Relaxed structures: CrNi4

Films of CrNi4 with (110) faces were cut to different thicknesses. Each has the bulk's composition, and bare surfaces. Indices refer to the conventional cell of the ordered crystal (I4/m). On the cubic axes of the simpler crystal in which Cr and Ni aren't told apart, (110) is of the type {210}. The in-plane lattice was held at the bulk's, and all atoms relaxed.

The (110) surface of CrNi4 (I4/m), 3.9 Å film, relaxed in r2SCAN (VASP):
5
Lattice="3.4404 0 0 -1.7202 3.9033 0 0 0 16.1006" pbc="T T F"
Ni 0 0.709 6.578
Ni 1.72 2.324 7.308
Cr 1.72 0 8.05
Ni 0 1.579 8.793
Ni 1.72 3.195 9.522

The (110) surface of CrNi4 (I4/m), 3.9 Å film, relaxed in PBEsol (VASP):
5
Lattice="3.4337 0 0 -1.7168 3.8925 0 0 0 16.1006" pbc="T T F"
Ni 0 0.711 6.582
Ni 1.717 2.321 7.311
Cr 1.717 0 8.05
Ni 0 1.572 8.789
Ni 1.717 3.182 9.518

The (110) surface of CrNi4 (I4/m), 7.8 Å film, relaxed in r2SCAN (VASP):
10
Lattice="3.4404 0 0 -1.7202 3.9033 0 0 0 19.9931" pbc="T T F"
Ni 0 0.773 6.602
Ni 1.72 2.383 7.331
Cr 0 3.894 8
Ni 0 1.583 8.835
Ni 1.72 3.139 9.637
Ni 1.72 0.765 10.356
Ni 0 2.32 11.158
Cr 0 0.009 11.993
Ni 1.72 1.52 12.662
Ni 0 3.13 13.391

The (110) surface of CrNi4 (I4/m), 7.8 Å film, relaxed in PBEsol (VASP):
10
Lattice="3.4337 0 0 -1.7168 3.8925 0 0 0 19.9931" pbc="T T F"
Ni 0 0.773 6.613
Ni 1.717 2.375 7.338
Cr 0 3.885 8.014
Ni 0 1.577 8.838
Ni 1.717 3.131 9.636
Ni 1.717 0.761 10.357
Ni 0 2.315 11.156
Cr 0 0.008 11.979
Ni 1.717 1.518 12.655
Ni 0 3.12 13.381

The (110) surface of CrNi4 (I4/m), 11.7 Å film, relaxed in r2SCAN (VASP):
15
Lattice="3.4404 0 0 -1.7202 3.9033 0 0 0 23.8857" pbc="T T F"
Ni 0 0.775 6.578
Ni 1.72 2.381 7.309
Cr 1.72 0 8.006
Ni 0 1.573 8.812
Ni 1.72 3.143 9.612
Ni 1.72 0.771 10.384
Ni 0 2.353 11.177
Cr 0 0 11.943
Ni 1.72 1.55 12.709
Ni 0 3.133 13.502
Ni 0 0.761 14.274
Ni 1.72 2.33 15.074
Cr 1.72 0 15.88
Ni 0 1.522 16.576
Ni 1.72 3.129 17.308

The (110) surface of CrNi4 (I4/m), 11.7 Å film, relaxed in PBEsol (VASP):
15
Lattice="3.4337 0 0 -1.7168 3.8925 0 0 0 23.8857" pbc="T T F"
Ni 0 0.771 6.601
Ni 1.717 2.37 7.331
Cr 0 3.892 8.029
Ni 0 1.568 8.828
Ni 1.717 3.133 9.623
Ni 1.717 0.767 10.39
Ni 0 2.346 11.182
Cr 0 0 11.943
Ni 1.717 1.547 12.704
Ni 0 3.125 13.496
Ni 0 0.759 14.263
Ni 1.717 2.325 15.058
Cr 1.717 0 15.856
Ni 0 1.522 16.555
Ni 1.717 3.121 17.284
